Relaxed structures: amorphous SiO2/HfO2 with an oxide layer of 75% Na and 25% Al

Each slab has the added oxide between SiO2 below and HfO2 above. Learned potentials melted, quenched and relaxed it. DFT then relaxed only its middle, for up to 12 steps.

A slab (Al2Hf24Na6O102Si24), relaxed in r2SCAN:
158
Lattice="10.5 0 0 0 10.5 0 0 0 28" pbc="T T F"
O 7.549 8.555 5.274
O 10.416 8.448 5.41
O 9.002 6.321 5.455
O 5.518 10.246 5.618
O 6.22 2.295 5.805
Si 8.935 7.883 5.815
O 3.552 1.296 5.915
O 8.865 1.651 5.998
O 2.268 9.375 6.027
O 0.997 1.225 6.144
O 2.024 6.709 6.067
O 0.493 4.634 6.213
Si 5.123 1.172 6.295
O 8.237 4.099 6.265
Si 1.264 8.144 6.314
Si 6.49 9.203 6.353
Si 2.34 0.419 6.549
Si 7.66 2.62 6.517
Si 9.44 5.14 6.483
Si 1.809 5.321 6.934
Si 10.136 1.412 6.968
O 3.163 4.462 7.236
O 5.609 8.139 7.208
O 8.773 8.165 7.423
O 7.305 10.165 7.401
O 9.89 0.076 7.847
O 5.156 1.197 7.933
O 0.75 8.021 7.863
O 10.246 2.674 7.997
O 9.471 5.821 7.961
O 7.465 2.416 8.121
Si 8.641 9.618 8.125
O 2.434 0.303 8.159
O 1.423 5.681 8.487
O 5.323 3.706 8.633
Si 4.047 4.688 8.628
O 4.529 6.225 8.639
Si 0.167 6.698 8.659
Si 5.025 7.752 8.684
Si 6.013 2.256 8.83
O 3.753 8.69 9.1
Si 2.879 10.005 9.47
Si 10.221 2.585 9.642
O 8.683 9.401 9.711
O 6.198 7.901 9.774
O 3.195 4.33 9.955
O 10.227 7.219 10.099
O 10.286 4.125 10.199
O 0.792 1.535 10.306
O 1.583 9.645 10.34
O 3.745 0.518 10.416
O 6.11 1.762 10.367
O 8.848 2.015 10.35
Si 9.4 8.424 10.802
Si 6.569 8.196 11.325
Si 0.754 0.219 11.418
O 6.445 9.798 11.527
Si 2.986 4.228 11.552
O 8.134 7.808 11.604
Si 6.222 0.867 11.727
Si 10.394 4.576 11.779
O 10.292 9.322 11.795
Si 3.436 1.116 11.889
Si 8.94 1.977 11.97
O 3.238 2.694 12.006
O 1.473 4.491 12.036
O 5.81 7.241 12.326
O 3.996 5.117 12.382
O 9.889 5.945 12.427
O 2.097 0.379 12.456
O 10.133 1.047 12.508
O 9.338 3.48 12.502
O 7.488 1.517 12.552
O 4.884 0.981 12.665
Na 7.483 5.584 12.774
Na 1.818 8.44 12.845
Al 4.707 6.371 13.387
O 3.552 7.555 13.873
Na 4.454 3.444 14.246
O 5.647 5.391 14.512
Hf 10.07 6.429 14.454
Na 9.533 10.054 14.467
O 0.378 8.224 14.642
Na 9.53 3.36 14.794
O 0.874 5.107 14.85
O 8.396 5.357 14.822
Al 3.371 8.006 15.503
O 2.657 9.54 16.046
Hf 6.887 4.979 16.111
O 7.804 3.042 16.246
O 5.241 3.262 16.475
O 2.303 6.891 16.483
O 4.762 7.521 16.452
O 7.659 10.343 16.472
O 10.143 6.777 16.622
O 7.337 6.984 16.627
O 10.359 10.234 16.552
Na 1.125 1.488 16.674
O 0.07 3.401 16.709
O 5.16 10.425 16.677
Hf 0.947 8.573 16.809
Hf 0.997 5.151 16.911
Hf 6.492 1.562 16.973
Hf 6.408 8.736 17.073
O 2.907 1.652 17.801
O 2.692 4.829 17.884
O 7.916 4.964 17.99
Hf 3.663 10.299 18.043
Hf 9.125 3.243 18.111
Hf 4.045 3.32 18.144
Hf 3.763 6.826 18.144
Hf 9.103 10.385 18.131
Hf 8.799 6.82 18.189
O 7.877 1.594 18.383
O 2.526 8.607 18.367
O 7.833 8.665 18.475
O 10.343 1.55 18.64
O 5.293 1.672 18.634
O 5.082 5.228 18.555
O 10.37 5.173 18.625
O 5.113 8.596 18.645
O 10.332 8.55 18.559
O 9.22 3.368 20.248
O 9.22 6.861 20.248
O 9.223 10.36 20.248
O 3.967 3.365 20.258
O 3.969 6.862 20.257
O 3.972 10.362 20.256
O 1.247 3.357 20.45
O 1.25 10.357 20.447
O 6.497 10.359 20.449
O 6.494 3.361 20.453
O 1.247 6.856 20.452
O 6.496 6.859 20.453
Hf 0.137 1.606 20.732
Hf 5.384 1.609 20.741
Hf 0.134 5.107 20.735
Hf 5.382 5.111 20.743
Hf 0.137 8.606 20.733
Hf 5.385 8.61 20.741
Hf 2.718 3.356 21.842
Hf 7.972 3.36 21.835
Hf 2.719 6.856 21.842
Hf 7.973 6.858 21.837
Hf 2.72 10.356 21.839
Hf 7.973 10.358 21.833
O 4.015 1.609 22.213
O 9.267 1.612 22.202
O 4.013 5.111 22.216
O 9.266 5.112 22.209
O 4.015 8.608 22.213
O 9.267 8.608 22.204
O 1.573 1.605 22.263
O 6.828 1.609 22.263
O 1.572 5.104 22.265
O 6.825 5.109 22.266
O 1.573 8.608 22.263
O 6.827 8.611 22.264

A slab (Al2Hf24Na6O102Si24), relaxed in r2SCAN:
158
Lattice="10.5 0 0 0 10.5 0 0 0 28" pbc="T T F"
O 5.884 4.93 5.288
O 6.747 2.186 5.375
O 7.482 9.965 5.441
O 4.007 6.961 5.573
O 6.456 7.503 5.586
O 4.28 2.982 5.737
O 2.08 8.963 5.781
O 2.395 1.121 5.857
Si 5.82 3.424 5.944
O 1.711 3.65 5.941
O 1.597 6.34 5.91
Si 5.43 6.338 6.016
Si 7.099 0.85 6.241
Si 2.645 7.499 6.262
O 8.898 7.745 6.299
Si 7.484 8.54 6.252
Si 2.865 2.581 6.377
O 9.919 5.189 6.36
Si 1.023 4.974 6.552
Si 1.762 10.338 6.611
O 0.201 0.15 6.941
O 5.765 0.5 7.141
Si 9.241 6.435 7.189
O 8.332 1.097 7.261
O 6.34 3.605 7.485
O 5.428 6.012 7.631
O 7.07 8.876 7.801
O 7.943 5.783 7.881
O 2.886 7.628 7.867
O 3.097 2.569 7.977
Si 9.657 0.679 8.071
O 2.472 10.2 8.055
O 1.308 4.886 8.154
Si 6.574 5.019 8.268
O 10.321 6.966 8.311
Si 6.027 9.979 8.391
Si 3.154 8.936 8.789
O 10.076 2.051 8.865
O 4.735 9.194 8.919
Si 0.612 5.879 9.21
O 9.38 10.156 9.224
Si 3.185 2.532 9.561
O 6.421 0.252 9.751
O 6.474 4.737 9.855
O 9.913 5.244 10.047
O 3.898 1.18 10.08
O 4.053 3.786 10.14
O 1.705 6.458 10.188
O 1.739 2.646 10.29
O 2.515 8.854 10.272
Na 8.064 1.572 10.383
Si 0.221 2.076 10.423
Na 10.316 8.793 10.57
Si 5.329 0.871 10.838
Si 5.526 3.895 10.876
O 6.024 2.356 11.037
Si 2.659 7.419 11.111
O 4.093 6.842 11.225
O 9.757 3.083 11.25
O 0.264 0.856 11.551
Si 9.858 4.665 11.558
Na 2.825 4.741 11.736
Na 5.796 8.164 11.694
O 5.039 10.458 12.079
O 8.502 5.201 12.233
Na 2.685 10.227 12.22
O 5.417 4.515 12.338
O 0.681 5.137 12.33
O 8.159 0.86 12.47
O 1.847 7.713 12.47
Si 9.609 0.36 12.752
O 9.901 9.27 12.767
O 7.055 7.163 13.33
Al 0.901 6.564 13.377
Si 8.307 6.166 13.535
O 3.363 3.792 13.722
O 9.726 6.979 13.714
Na 6.339 0.651 13.828
Si 4.935 4.248 13.906
O 9.936 0.503 14.436
O 0.026 3.402 14.478
O 5.748 3.01 14.565
O 5.091 5.652 14.696
O 1.512 5.838 14.801
Hf 9.876 8.817 14.824
O 8.153 5.266 14.859
Hf 1.861 3.806 15.057
Hf 6.092 7.322 15.163
O 4.945 8.924 15.184
O 1.157 8.275 15.318
Al 9.318 4.125 15.493
O 8.09 7.933 15.586
O 2.2 2.135 16.101
O 8.292 2.873 16.094
Hf 9.261 1.038 16.298
O 7.298 0.594 16.451
Hf 6.308 2.612 16.476
O 2.715 4.869 16.589
Hf 1.676 6.726 16.658
O 9.526 9.586 16.724
Hf 3.778 9.81 16.687
O 4.904 1.01 16.844
O 10.367 4.545 16.867
O 6.326 7.191 17.205
O 3.321 7.783 17.197
O 5.15 3.863 17.33
Si 1.665 1.546 17.522
O 10.345 7.086 17.54
O 2.129 10.495 17.541
O 0.062 1.701 17.608
Hf 8.422 7.854 17.586
Hf 6.313 0.364 18.275
Hf 3.51 4.226 18.269
O 4.698 9.526 18.433
Hf 4.912 7.479 18.546
O 7.022 2.171 18.581
Hf 10.19 5.266 18.627
O 2.381 2.479 18.686
O 1.718 5.729 18.697
O 8.319 6.036 18.681
O 7.494 9.276 18.715
O 4.321 5.783 19.094
O 0.734 0.63 20.368
O 5.986 0.627 20.37
O 0.731 4.117 20.379
O 5.982 4.117 20.372
O 0.733 7.616 20.368
O 5.984 7.617 20.366
O 3.259 0.62 20.559
O 8.509 0.624 20.567
O 3.255 4.116 20.573
O 8.507 4.12 20.576
O 3.255 7.614 20.557
O 8.506 7.622 20.564
Hf 2.143 9.368 20.846
Hf 2.139 2.367 20.858
Hf 7.391 2.371 20.86
Hf 2.139 5.864 20.858
Hf 7.391 5.87 20.855
Hf 7.394 9.372 20.854
Hf 4.725 0.617 21.95
Hf 4.724 7.615 21.945
Hf 9.979 0.621 21.953
Hf 4.726 4.115 21.955
Hf 9.975 4.12 21.962
Hf 9.975 7.62 21.951
O 0.767 2.367 22.332
O 6.015 2.369 22.33
O 0.765 5.872 22.329
O 6.015 5.869 22.322
O 0.767 9.372 22.313
O 6.015 9.368 22.317
O 3.576 2.363 22.384
O 8.827 2.37 22.389
O 3.577 5.87 22.381
O 8.825 5.875 22.383
O 3.576 9.365 22.371
O 8.828 9.371 22.382

A slab (Al2Hf24Na6O102Si24), relaxed in r2SCAN:
158
Lattice="10.5 0 0 0 10.5 0 0 0 28" pbc="T T F"
O 0.84 8.941 5.04
O 9.098 7.178 5.283
O 3.725 9.862 5.303
O 5.346 7.885 5.359
O 8.989 4.465 5.545
O 6.382 10.398 5.494
O 1.665 0.791 5.607
O 8.192 1.866 5.7
O 4.191 5.452 5.736
Si 2.143 9.735 5.744
O 2.261 3.598 5.771
O 6.791 5.821 5.76
Si 9.937 8.491 5.819
Si 5.168 9.394 5.927
O 8.937 9.77 5.909
Si 8.383 5.905 6.029
Si 7.77 0.373 6.208
Si 5.375 6.476 6.158
Si 1.586 2.216 6.369
Si 9.028 3.075 6.397
O 0.037 2.566 6.575
Si 2.922 4.879 6.563
O 1.899 6.135 6.802
O 2.336 8.826 7.106
O 10.449 7.977 7.274
Si 1.474 7.513 7.582
O 5.347 9.317 7.556
O 8.534 5.994 7.654
O 7.542 0.557 7.803
O 2.355 1.893 7.756
O 5.153 6.781 7.755
O 8.458 3.424 7.895
O 3.437 4.273 7.994
Si 5.214 8.133 8.67
Si 2.932 2.97 8.809
Si 8.52 4.809 8.765
O 1.61 7.47 9.193
Si 7.382 0.626 9.409
O 7.048 4.994 9.448
O 3.94 8.527 9.545
O 4.232 2.352 9.556
O 9.77 5.032 9.689
O 6.408 7.632 9.794
O 7.06 2.2 9.882
O 1.789 3.442 9.864
O 5.829 0.206 9.95
Na 9.957 8.66 10.017
Si 2.564 8.199 10.323
O 8.476 10.398 10.287
Si 5.515 1.8 10.37
Si 6.698 6.122 10.554
O 1.802 9.556 10.832
Si 9.72 5.569 11.239
O 5.316 5.777 11.348
Si 1.282 3.225 11.405
O 0.858 1.621 11.468
O 8.069 5.977 11.491
O 10.476 6.905 11.487
O 2.958 7.162 11.491
Na 9.032 1.702 11.682
Na 6.595 9.334 11.675
O 10.451 4.138 11.842
O 5.416 2.109 11.93
Si 1.652 0.243 12.05
Si 4.291 6.663 12.308
O 2.533 3.484 12.388
O 3.153 0.704 12.473
O 5.171 7.951 12.716
Hf 3.937 2.413 13.236
Na 0.285 8.051 13.217
O 0.793 10.149 13.23
O 3.751 5.88 13.616
O 6.851 9.457 14.175
Al 5.682 8.113 14.389
O 5.389 3.184 14.624
O 7.662 1.774 14.8
O 6.782 6.843 14.826
Na 2.559 9.822 14.764
O 2.999 1.73 14.94
O 1.315 7.548 15.079
O 7.769 4.406 15.163
Si 6.833 3.062 15.31
O 4.166 8.022 15.294
Hf 2.971 6.41 15.4
O 2.289 4.312 15.512
Hf 7.802 10.437 15.508
Si 7.662 5.931 15.739
Si 2.679 2.854 16.028
O 9.146 6.482 16.138
O 9.585 9.707 16.179
Hf 0.17 7.781 16.675
Na 0.126 4.248 16.803
O 6.522 10.091 16.904
O 6.649 2.975 17.01
O 1.562 2.231 17.116
O 3.906 2.981 17.142
O 9.157 1.96 17.233
O 6.92 5.81 17.241
O 3.984 5.863 17.216
O 1.388 6.306 17.295
O 1.398 9.463 17.26
Hf 0.081 0.599 17.53
Hf 5.281 4.436 17.762
O 4.218 8.498 18.503
O 9.181 4.309 18.607
O 9.432 7.608 18.642
Hf 5.657 9.86 18.606
Hf 7.945 2.59 18.66
O 4.005 0.646 18.798
Hf 2.626 5.914 18.827
Hf 8.229 5.939 18.824
Hf 2.848 2.491 18.888
Hf 2.606 9.51 18.885
O 9.404 10.448 18.898
O 1.458 0.864 19.298
O 1.593 4.234 19.291
O 4.087 4.257 19.296
O 6.743 4.323 19.322
O 6.954 8.224 19.285
Al 8.599 9.013 19.333
O 6.795 0.94 19.369
O 1.747 7.744 19.442
O 2.794 2.564 20.994
O 8.042 2.575 20.986
O 2.796 6.07 20.993
O 8.046 6.061 20.985
O 2.792 9.566 20.993
O 8.04 9.563 20.985
O 0.268 2.568 21.18
O 5.516 2.568 21.18
O 0.271 6.069 21.185
O 5.519 6.067 21.178
O 0.266 9.568 21.18
O 5.514 9.568 21.181
Hf 1.385 0.818 21.476
Hf 6.632 0.818 21.469
Hf 1.388 4.318 21.476
Hf 6.639 4.317 21.471
Hf 1.387 7.819 21.478
Hf 6.634 7.818 21.468
Hf 4.053 2.566 22.576
Hf 9.3 2.567 22.57
Hf 4.056 6.066 22.574
Hf 9.3 6.065 22.572
Hf 4.05 9.566 22.577
Hf 9.299 9.566 22.569
O 2.759 0.816 22.948
O 8.009 0.819 22.934
O 2.764 4.319 22.946
O 8.011 4.319 22.947
O 2.762 7.819 22.949
O 8.01 7.815 22.938
O 5.202 0.817 23.001
O 10.449 0.817 22.998
O 5.206 4.316 22.999
O 10.453 4.315 23
O 5.204 7.816 22.997
O 10.45 7.819 23.001

A slab (Al2Hf24Na6O102Si24), relaxed in r2SCAN:
158
Lattice="10.5 0 0 0 10.5 0 0 0 28" pbc="T T F"
O 9.739 0.756 5.123
O 1.187 9.284 5.253
O 8.251 6.157 5.535
O 9.006 8.667 5.451
O 8.738 3.546 5.55
Si 10.173 9.781 5.709
O 2.245 6.961 5.91
O 3.973 8.956 5.852
O 6.047 0.08 5.968
Si 9.345 2.083 6.034
O 5.645 2.652 6.06
O 3.972 4.904 6.059
O 6.487 8.022 6.121
Si 2.411 8.58 6.125
Si 8.047 7.609 6.248
Si 8.325 4.835 6.472
Si 5.438 9.182 6.527
O 3.032 2.526 6.577
O 0.265 2.458 6.7
Si 4.377 3.445 6.691
Si 6.451 1.424 6.772
Si 2.793 5.747 6.838
O 8.058 1.578 6.894
Si 1.647 2.975 7.332
O 1.712 4.614 7.31
O 6.914 4.845 7.318
O 10.213 9.863 7.33
O 9.506 5.06 7.584
O 2.159 9.079 7.66
O 8.411 7.379 7.857
O 3.34 6.514 8.151
O 5.422 9.258 8.171
O 5.941 1.275 8.305
O 4.755 3.789 8.252
O 0.404 7.352 8.254
Si 0.667 8.96 8.274
Si 9.608 6.411 8.482
Si 6.05 4.673 8.699
O 1.731 2.239 8.761
Si 5.188 0.105 9.145
O 3.636 0.516 9.483
O 5.484 5.984 9.479
O 9.19 1.791 9.566
O 7.112 3.819 9.632
Si 3.73 5.936 9.693
O 0.149 9.57 9.652
Na 6.94 7.813 9.837
O 9.167 6.231 10.006
Si 2.369 1.496 10.06
Si 10.011 0.479 10.225
O 3.356 4.515 10.199
Si 8.274 2.924 10.372
O 6.162 10.304 10.427
O 0.928 1.061 10.73
O 3.225 6.985 10.866
O 9.32 3.912 11.106
O 8.804 10.359 11.124
O 0.92 5.681 11.186
Si 9.826 5.469 11.334
O 3.042 2.024 11.441
O 7.354 2.035 11.411
Si 7.296 0.393 11.501
Na 4.824 3.514 11.532
Si 2.1 6.487 12.002
O 1.457 7.898 12.591
O 9.31 6.116 12.654
O 6.96 10.398 12.936
O 1.788 0.098 13.002
Si 2.751 1.429 12.957
O 2.567 5.626 13.29
O 4.254 0.916 13.391
Si 1.979 9.066 13.586
O 4.907 3.791 13.711
O 3.616 8.87 13.66
O 2.133 2.554 13.91
O 7.559 7.743 14.062
Al 8.62 6.371 14.227
Al 7.348 9.419 14.335
Na 6.808 2.868 14.383
Si 4.295 10.151 14.407
Hf 3.325 4.163 14.555
O 7.857 4.836 14.673
Na 5.648 6.824 14.91
O 5.689 9.665 15.049
Na 0.251 1.732 15.08
O 1.35 9.018 15.062
O 8.458 10.31 15.335
Na 1.387 6.67 15.473
O 3.491 0.046 15.747
O 9.644 6.337 15.708
O 3.963 5.559 15.888
O 3.613 3.105 16.556
O 9.932 3.341 16.579
Hf 8.533 4.836 16.555
O 6.804 3.272 16.782
O 6.659 5.819 16.874
O 3.394 8.252 16.886
O 6.816 8.47 16.95
Hf 1.836 9.727 17
Hf 5.122 4.514 17.168
O 10.321 9.009 17.19
Hf 4.998 9.643 17.181
Hf 8.396 9.83 17.234
O 1.237 1.155 17.374
O 6.456 0.44 17.631
O 1.444 6.263 17.951
O 3.555 0.221 18.176
O 8.848 1.024 18.188
Hf 3.132 2.143 18.255
Hf 10.322 2.443 18.279
O 8.733 6.127 18.276
Hf 7.022 2.164 18.422
Hf 6.83 7.118 18.424
Hf 10.319 7.364 18.399
Hf 3.196 7.082 18.475
O 4.846 5.885 18.624
O 5.045 3.073 18.802
O 1.582 3.28 18.92
O 8.562 3.449 18.913
O 5.096 8.482 18.887
O 8.463 8.555 18.938
O 1.674 8.653 18.884
O 3.316 2.139 20.543
O 6.804 2.136 20.546
O 10.291 2.138 20.541
O 3.326 7.39 20.536
O 6.816 7.387 20.541
O 10.306 7.389 20.539
O 3.314 4.665 20.74
O 6.81 4.667 20.745
O 10.308 4.664 20.739
O 3.311 9.918 20.73
O 6.81 9.918 20.739
O 10.307 9.916 20.732
Hf 1.558 3.558 21.023
Hf 5.061 3.552 21.032
Hf 8.556 3.551 21.029
Hf 1.56 8.807 21.016
Hf 5.062 8.803 21.02
Hf 8.557 8.802 21.022
Hf 3.308 0.888 22.125
Hf 6.806 0.889 22.131
Hf 10.303 0.889 22.124
Hf 3.317 6.143 22.124
Hf 6.814 6.143 22.131
Hf 10.312 6.141 22.125
O 1.55 2.188 22.491
O 5.055 2.186 22.509
O 8.549 2.186 22.507
O 1.563 5.001 22.548
O 1.567 7.441 22.488
O 5.067 7.439 22.499
O 8.562 7.438 22.502
O 1.557 10.248 22.542
O 5.053 10.243 22.547
O 8.558 10.243 22.549
O 5.061 4.997 22.556
O 8.565 4.996 22.553

A slab (Al2Hf24Na6O102Si24), relaxed in r2SCAN:
158
Lattice="10.5 0 0 0 10.5 0 0 0 28" pbc="T T F"
O 8.508 2.124 5.198
O 2.84 7.321 5.248
O 8 7.351 5.209
O 0.157 7.94 5.165
O 0.565 1.267 5.352
O 5.884 2.443 5.437
O 5.411 6.386 5.413
O 2.162 9.77 5.362
O 3.276 1.653 5.569
O 7.429 4.682 5.566
O 9.048 9.944 5.563
Si 1.643 8.293 5.745
Si 9.534 1 5.831
Si 9.2 8.319 5.815
Si 7.337 3.072 5.871
Si 6.974 6.236 5.884
Si 1.981 0.748 5.977
Si 3.934 6.487 6.107
O 3.195 5.057 6.332
Si 4.66 1.943 6.387
O 4.979 0.571 7.203
O 1.437 8.235 7.342
O 9.583 1.3 7.434
O 9.196 7.953 7.417
O 7.467 2.858 7.479
O 4.41 3.12 7.476
O 7.012 6.582 7.486
O 4.149 7.168 7.549
O 1.915 0.639 7.623
Si 3.121 4.091 7.62
O 1.792 3.168 7.752
O 7.395 0.229 8.049
Si 8.22 1.629 8.237
Si 8.152 7.243 8.446
Si 5.835 0.018 8.456
Si 1.863 1.843 8.715
Si 1.494 8.216 8.929
O 5.4 9.027 8.871
Na 0.148 4.397 9.005
O 3.096 4.916 8.974
Si 4.387 7.761 9.028
O 8.773 5.987 9.34
O 1.067 6.723 9.467
O 2.996 8.445 9.494
O 5.649 1.246 9.551
O 3.19 1.765 9.606
O 7.747 8.332 9.559
O 0.515 9.277 9.647
O 0.633 1.879 9.738
O 8.489 2.187 9.699
O 4.783 6.509 10.029
Si 3.859 5.162 10.391
Si 4.521 2.041 10.486
O 4.616 3.721 10.693
Si 8.77 5.719 10.987
Si 1.22 6.478 11.097
Si 7.847 8.562 11.179
Si 8.399 2.621 11.263
O 8.156 4.253 11.281
Si 0.329 9.308 11.285
Si 0.799 1.79 11.418
O 10.368 5.596 11.408
O 2.618 5.684 11.356
O 9.24 9.294 11.589
O 6.686 9.601 11.643
O 8.038 6.988 11.695
O 0.958 0.181 11.83
O 4.762 1.171 11.842
O 1.084 7.939 11.803
O 9.813 2.266 11.936
O 1.945 2.695 11.907
O 7.261 1.754 11.952
Si 6.211 0.567 12.366
O 5.533 6.655 13.427
O 6.256 0.346 13.926
Na 2.028 3.381 13.863
Na 2.173 10.181 14.267
Na 8.628 10.04 14.413
O 3.957 4.012 14.527
Al 5.534 7.941 14.595
O 0.158 9.079 14.701
Hf 5.437 5.198 14.784
O 4.276 9.173 14.816
O 7.14 4.216 14.887
Na 8.62 6.293 14.964
O 3.603 1.316 15.107
O 7.204 8.247 15.094
Al 5.06 0.316 15.273
O 4.986 6.9 16.014
O 1.786 3.394 16.229
O 5.784 1.796 16.32
Hf 3.811 2.895 16.266
O 9.02 4.719 16.648
O 1.891 7.482 16.632
Hf 0.359 8.798 16.56
O 9.027 2.175 16.652
O 5.37 4.338 16.747
O 2.075 10.04 16.672
O 8.922 9.996 16.71
Hf 7.277 3.317 16.787
O 5.585 9.806 16.773
Hf 3.617 8.457 16.916
O 9.34 7.452 17.135
Hf 7.455 8.613 17.07
Hf 0.086 3.413 17.177
O 3.705 1.772 18.03
O 7.042 6.979 18.14
Hf 5.533 0.713 18.287
Hf 9.01 0.75 18.266
Hf 5.237 5.748 18.305
Na 2.084 5.95 18.273
Hf 8.811 5.866 18.303
Hf 2.052 0.588 18.36
O 7.226 1.846 18.414
O 0.378 1.853 18.381
O 4.007 7.254 18.391
O 7.268 4.492 18.608
O 0.097 4.711 18.687
O 0.257 9.803 18.658
O 3.729 9.814 18.711
O 3.809 4.498 18.799
O 7.273 9.827 18.751
O 1.994 0.455 20.396
O 5.491 0.462 20.392
O 8.988 0.458 20.393
O 1.993 5.706 20.397
O 5.49 5.713 20.394
O 8.991 5.707 20.392
O 1.99 3.177 20.588
O 5.49 3.185 20.587
O 8.992 3.18 20.589
O 1.99 8.427 20.59
O 5.49 8.435 20.593
O 8.991 8.43 20.583
Hf 0.242 4.294 20.878
Hf 3.74 4.298 20.878
Hf 7.241 4.299 20.875
Hf 0.241 9.544 20.875
Hf 3.739 9.547 20.88
Hf 7.241 9.549 20.876
Hf 1.99 1.708 21.98
Hf 5.49 1.712 21.977
Hf 8.989 1.709 21.978
Hf 1.99 6.958 21.982
Hf 5.49 6.961 21.981
Hf 8.99 6.96 21.975
O 0.239 0.414 22.347
O 0.24 5.664 22.349
O 7.241 5.666 22.349
O 3.742 0.416 22.353
O 7.241 0.416 22.351
O 0.24 2.856 22.407
O 3.74 2.857 22.404
O 7.239 2.859 22.402
O 3.741 5.666 22.353
O 0.238 8.107 22.404
O 3.738 8.107 22.408
O 7.243 8.109 22.403

A slab (Al2Hf24Na6O102Si24), relaxed in r2SCAN:
158
Lattice="10.5 0 0 0 10.5 0 0 0 28" pbc="T T F"
O 2.934 7.616 5.044
O 2.021 5.082 5.198
O 2.283 10.496 5.412
O 10.009 3.853 5.563
O 4.697 5.555 5.602
Si 3.159 6.142 5.728
O 1.854 2.555 5.818
O 7.084 4.106 5.819
Si 2.674 8.983 5.926
Si 1.091 3.98 5.996
O 6.705 0.15 6.177
Si 2.622 1.268 6.396
O 4.266 1.364 6.384
Si 8.585 3.684 6.41
O 9.384 10.019 6.373
Si 6.032 5.204 6.492
O 4.204 9.258 6.504
O 6.965 6.523 6.746
Si 5.177 0.056 6.783
O 8.49 2.088 6.753
O 1.292 8.655 6.758
Si 8.154 0.487 6.904
O 9.471 7.399 6.976
Si 10.236 8.835 7.169
O 2.877 6.383 7.315
O 1.141 4.42 7.563
O 8.774 4.814 7.59
Si 8.352 6.4 7.609
O 2.164 1.002 7.956
O 5.543 4.683 7.966
O 5.476 10.496 8.346
Si 2.068 5.465 8.379
O 8.065 0.122 8.482
O 10.206 9.215 8.75
O 8.012 6.778 9.126
O 3.189 4.656 9.227
Si 4.827 4.632 9.395
O 1.165 6.332 9.393
Si 2.396 0.687 9.52
Si 9.057 10.02 9.6
Si 5.305 0.203 9.949
O 5.157 3.188 9.926
O 3.869 0.985 10.046
O 2.078 9.665 9.985
Na 9.103 3.555 10.106
O 1.454 1.732 10.345
O 9.559 0.807 10.424
O 5.262 5.767 10.429
O 6.428 1.128 10.614
Si 8.304 7.305 10.625
O 8.437 8.924 10.6
O 5.245 9.348 10.819
Si 0.77 6.428 10.977
O 9.672 6.58 11.1
Si 6.125 2.65 11.171
Na 3.158 3.092 11.263
O 7.406 3.518 11.344
Si 0.274 1.256 11.403
O 1.177 4.983 11.614
Si 1.895 9.3 11.579
O 7.194 6.957 11.707
O 1.419 7.747 11.652
Si 5.741 6.223 11.936
O 10.29 2.679 12.046
O 0.833 10.419 12.133
O 4.669 7.357 12.348
O 5 2.647 12.36
Si 4.784 8.958 12.371
O 3.225 9.524 12.449
Si 0.786 3.856 12.772
O 5.815 5.171 13.092
O 2.015 2.941 13.223
O 5.63 9.569 13.569
Al 5.615 3.593 13.75
Na 4.294 1.012 13.89
Na 8.667 8.273 13.863
O 0.061 4.542 14.007
Na 8.828 2.902 14.055
O 6.748 2.361 14.204
O 9.364 10.254 14.264
O 10.275 7.469 15.25
O 2.578 0.946 15.336
Hf 1.598 2.644 15.336
O 4.899 3.611 15.346
Na 1.332 9.374 15.266
O 2.483 4.627 15.398
O 10.351 1.726 15.555
O 4.084 8.435 15.631
Si 9.345 0.417 15.698
Hf 0.78 5.792 15.665
Hf 5.808 9.29 15.712
O 7.536 8.354 15.827
O 5.2 0.67 16.158
Hf 6.55 2.34 16.164
O 8.033 3.664 16.158
O 7.88 0.822 16.311
O 0.387 3.897 16.802
Hf 3.911 4.521 16.916
O 2.142 6.743 16.864
O 10.001 9.917 16.902
O 2.668 2.68 17.131
Hf 9.059 7.955 17.081
Hf 3.465 0.746 17.267
O 10.16 6.166 17.301
O 4.766 6.288 17.283
Al 3.599 7.899 17.274
O 7.747 6.247 17.504
O 2.408 9.567 17.474
Hf 8.892 4.573 17.595
O 5.435 3.273 17.819
O 5.352 8.78 17.868
Hf 1.122 2.992 18.622
Hf 6.232 6.935 18.625
O 0.178 8.127 18.611
O 2.619 4.626 18.739
Hf 1.257 6.436 18.71
Hf 0.721 10.061 18.743
O 7.726 8.611 18.829
O 2.167 1.171 18.944
O 4.7 0.762 18.964
O 3.132 7.583 19.014
O 10.158 1.32 19.078
O 7.905 3.877 19.154
O 10.407 4.578 19.236
Hf 6.125 9.925 19.726
Hf 6.079 3.221 19.766
O 5.257 5.211 19.845
O 7.051 1.393 20.002
O 7.63 6.384 20.231
O 5.611 7.875 20.461
O 2.083 9.684 20.46
O 1.719 3.039 20.585
O 1.937 6.299 20.599
O 10.094 9.659 20.583
Hf 3.295 1.047 20.722
Hf 8.934 4.727 20.839
O 9.98 6.517 20.837
Hf 8.9 0.904 20.874
O 4.343 2.866 20.874
Hf 3.237 4.66 20.899
Hf 3.526 8.084 20.908
O 9.589 2.823 21.078
O 4.522 10.008 21.146
Hf 8.596 8.027 21.244
O 7.593 9.82 21.242
O 7.024 4.24 21.619
Hf 6.151 6.104 21.698
O 4.156 6.25 21.96
Hf 0.902 9.757 22.172
Hf 0.726 2.872 22.279
Hf 0.84 6.41 22.298
O 2.114 1.089 22.384
O 2.195 8.135 22.538
O 10.11 0.907 22.566
O 2.106 4.514 22.608
O 10.13 4.698 22.619
O 7.426 7.23 22.649
O 10.168 8.167 22.723
